Trigonal La5C from first principles

La5C was modelled from Sc5C (R-3m; itself a constructed crystal) by replacing Sc by La.

We optimised the atoms and lattice with plane-wave PBEsol, keeping the symmetry. For comparison we relaxed it with the machine-learned potential PET-OMAD-S and r2SCAN.

Computing times, on virtual CPUs of a shared AMD EPYC server
Method | k-points | One run
PBEsol | 11×11×11 | 1.9 min on 1 CPU
r2SCAN | 11×11×11 | 1.7 min on 1 CPU
PET-OMAD-S | n/a | under 1 s on 1 CPU
One run is the wall time to compute the 6-atom cell from scratch, at fixed geometry with those k-points, plus any analysis of its bands, orbitals and charges, which differs between methods.

The formation energy's elemental references include diamond-cubic C. The density of states is a broadened average over interpolated bands, and can be 20% or more from the value at the Fermi level itself.

Formation energy (eV/atom): PBEsol gives −0.041, PET-OMAD-S gives −0.038, r2SCAN gives −0.114
Volume per atom (Å³): PBEsol gives 30.39, PET-OMAD-S gives 30.51, r2SCAN gives 32.86
Bulk modulus (GPa): PBEsol gives 31, r2SCAN gives 29
Density of states at E_F (states/eV per atom): PBEsol gives 1.11, r2SCAN gives 1.00
Shear modulus (GPa): PBEsol gives 14, r2SCAN gives 10
Debye temperature from elasticity (K): PBEsol gives 160, r2SCAN gives 136
Highest phonon at Γ (cm⁻¹): PBEsol gives 351, PET-OMAD-S gives 365, r2SCAN gives 340

It has no band gap in PBEsol, and the states at the Fermi level are mainly La d.

At 0 K, PBEsol finds no imaginary vibration at the zone centre, though r2SCAN finds a vibration that is very soft or unstable.

{"space_group": "R-3m (No. 166, hexagonal axes)", "abc_angstrom": [3.645, 3.645, 47.552], "angles": [90, 90, 120], "sites": [["C", "3b", 0, 0, 0.5], ["La", "3a", 0, 0, 0], ["La", "6c", 0, 0, 0.1973], ["La", "6c", 0, 0, 0.3933]]}